Relaxed structures: Cmcm LaRh(010) on Fm-3m Cu(100)

2 cells of LaRh(010) on 5 of Cu(100), with [101] along [01-3]; the film is strained by +0.6% and −2.6% in the plane and +1.8% along its normal. The learned potential PET-MAD placed the film on the substrate, for up to three pairs of terminations. DFT then relaxed up to 6 Å on each side of the interface, with the rest of the substrate held and the rest of the film rigid, and the same atoms of each slab alone.

The interface (35 Cu, 8 La and 8 Rh atoms), relaxed in r2SCAN+rVV10:
51
Lattice="2.5239 5.0479 0 -5.0479 2.5239 0 0 0 35.84" pbc="T T F"
Cu -2.524 2.523 7.114
Cu 0 2.523 7.114
Cu -2.524 5.047 7.114
Cu 0 5.047 7.114
Cu -2.524 7.57 7.114
Cu -1.263 1.261 8.832
Cu -3.787 3.784 8.832
Cu -1.263 3.784 8.832
Cu 1.261 3.784 8.832
Cu -1.263 6.308 8.832
Cu 0.001 0.001 10.61
Cu -2.523 2.525 10.61
Cu 0.001 2.525 10.61
Cu -2.523 5.049 10.61
Cu 0.001 5.049 10.61
Cu -1.262 1.262 12.364
Cu -3.786 3.786 12.364
Cu -1.262 3.786 12.364
Cu 1.262 3.786 12.364
Cu -1.262 6.31 12.364
Cu 0.004 0.008 14.147
Cu -2.514 2.52 14.147
Cu 0 2.524 14.144
Cu -0.003 5.04 14.147
Cu -2.533 5.052 14.146
Cu -1.214 1.248 15.941
Cu -1.277 3.743 15.94
Cu -3.769 3.83 15.94
Cu 1.216 3.8 15.941
Cu -1.261 6.31 15.858
Cu -2.501 2.434 17.638
Cu -4.953 2.541 17.635
Cu -0.092 5.032 17.636
Cu -2.545 5.139 17.639
Cu 0.002 2.524 17.962
Rh -1.259 6.311 19.73
La -2.518 3.786 20.161
La 1.266 5.05 20.156
Rh 0.005 2.526 20.715
Rh -2.379 1.739 22.351
Rh -2.66 5.837 22.351
La -4.452 3.276 23.26
La -0.587 4.301 23.261
La -1.888 1.897 25.819
La -3.15 5.683 25.819
Rh -4.41 3.16 26.363
Rh -0.625 4.422 26.363
Rh -2.513 3.769 28.413
Rh 1.273 5.031 28.413
La 0.009 2.513 28.994
La -1.253 6.299 28.994

The strained slab of Cmcm LaRh(010) alone (8 La and 8 Rh atoms), relaxed in r2SCAN+rVV10:
16
Lattice="2.5239 5.0479 0 -5.0479 2.5239 0 0 0 22.4" pbc="T T F"
La -2.511 3.793 6.63
La 1.274 5.055 6.63
Rh 0.016 2.519 7.305
Rh -1.246 6.304 7.305
Rh -1.883 1.906 9.265
Rh -3.145 5.691 9.265
La -4.406 3.166 9.9
La -0.62 4.427 9.9
La -1.883 1.904 12.464
La -3.145 5.69 12.464
Rh -4.405 3.168 13.008
Rh -0.619 4.429 13.008
Rh -2.507 3.777 15.058
Rh 1.279 5.039 15.058
La 0.015 2.521 15.639
La -1.247 6.306 15.639
